Relaxed structures: Pm-3m SrZrO3(100) on Fd-3m C(100)

2 cells of SrZrO3(100) on 5 of C(100), with [01-1] along [01-3]; the film is strained by −3.9% and −3.9% in the plane and +2.1% along its normal. The learned potential PET-MAD placed the film on the substrate, for up to three pairs of terminations. DFT then relaxed up to 6 Å on each side of the interface, with the rest of the substrate held and the rest of the film rigid, and the same atoms of each slab alone.

The strained slab of Pm-3m SrZrO3(100) alone (30 O, 10 Sr and 10 Zr atoms), relaxed in r2SCAN+rVV10:
50
Lattice="2.5165 5.0329 0 -5.0329 2.5165 0 0 0 32" pbc="T T F"
O -0.64 2.418 6.209
O -1.376 6.367 6.268
Zr 0.244 0.628 6.567
Zr -1.005 4.393 6.567
O 0.967 4.763 6.784
O -2.967 3.981 6.866
Sr -2.271 1.881 8.486
O 0.194 0.65 8.609
Sr 1.504 3.147 8.626
O -0.966 4.395 8.609
Zr 0.241 0.636 10.723
O 0.13 2.693 10.746
O -2.732 3.275 10.678
Zr -1.009 4.407 10.723
O 0.702 5.556 10.721
O -2.145 6.129 10.722
O 0.246 0.636 12.815
Sr -2.271 1.894 12.815
Sr 1.504 3.153 12.815
O -1.013 4.411 12.815
Zr 0.246 0.636 14.93
O -0.383 2.523 14.93
O -2.9 3.782 14.93
Zr -1.013 4.411 14.93
O 0.875 5.04 14.93
O -1.642 6.298 14.93
O 0.246 0.636 17.044
Sr -2.271 1.894 17.044
Sr 1.504 3.153 17.044
O -1.013 4.411 17.044
Zr 0.246 0.636 19.158
O -0.383 2.523 19.158
O -2.9 3.782 19.158
Zr -1.013 4.411 19.158
O 0.875 5.04 19.158
O -1.642 6.298 19.158
Sr -2.268 1.894 21.216
Sr 1.506 3.153 21.216
O 0.245 0.634 21.258
O -1.013 4.409 21.258
Zr 0.24 0.634 23.413
O -0.424 2.508 23.351
O -2.908 3.769 23.363
Zr -1.018 4.408 23.413
O 0.867 5.027 23.363
O -1.682 6.282 23.351
Sr -2.269 1.903 25.252
Sr 1.506 3.161 25.252
O 0.239 0.622 25.491
O -1.019 4.397 25.491

The strained slab of Pm-3m SrZrO3(100) alone (30 O, 10 Sr and 10 Zr atoms), relaxed in r2SCAN+rVV10:
50
Lattice="2.5165 5.0329 0 -5.0329 2.5165 0 0 0 33.6" pbc="T T F"
O -4.561 3.447 7.122
O -0.639 4.993 7.123
Sr -2.138 2.341 7.247
Sr 1.695 3.721 7.247
Zr 0.475 1.106 9.194
O -0.67 2.819 9.157
O -2.837 4.774 9.154
Zr -0.781 4.887 9.195
O -3.389 1.912 9.315
O 1.29 4.978 9.316
O 0.503 1.172 11.317
O -0.817 4.827 11.317
Sr -2.004 2.37 11.382
Sr 1.755 3.595 11.383
Zr 0.488 1.104 13.437
O -0.141 2.991 13.437
O -2.657 4.249 13.437
Zr -0.77 4.878 13.437
O 1.118 5.508 13.437
O -1.399 6.766 13.437
O 0.488 1.104 15.551
Sr -2.028 2.362 15.551
Sr 1.747 3.62 15.551
O -0.77 4.878 15.551
Zr 0.488 1.104 17.666
O -0.141 2.991 17.666
O -2.657 4.249 17.666
Zr -0.77 4.878 17.666
O 1.118 5.508 17.666
O -1.399 6.766 17.666
O 0.488 1.104 19.78
Sr -2.028 2.362 19.78
Sr 1.747 3.62 19.78
O -0.77 4.878 19.78
O -0.108 2.998 21.654
O -1.366 6.772 21.654
Zr 0.493 1.105 21.9
Zr -0.765 4.879 21.9
O -2.641 4.231 22.142
O 1.134 5.489 22.142
O 0.497 1.111 24.026
O -0.761 4.885 24.026
Sr -2.037 2.364 24.056
Sr 1.738 3.622 24.056
O -0.148 2.994 25.741
O -1.406 6.769 25.741
Zr 0.484 1.109 26.076
Zr -0.774 4.883 26.076
O -2.661 4.252 26.476
O 1.114 5.51 26.476
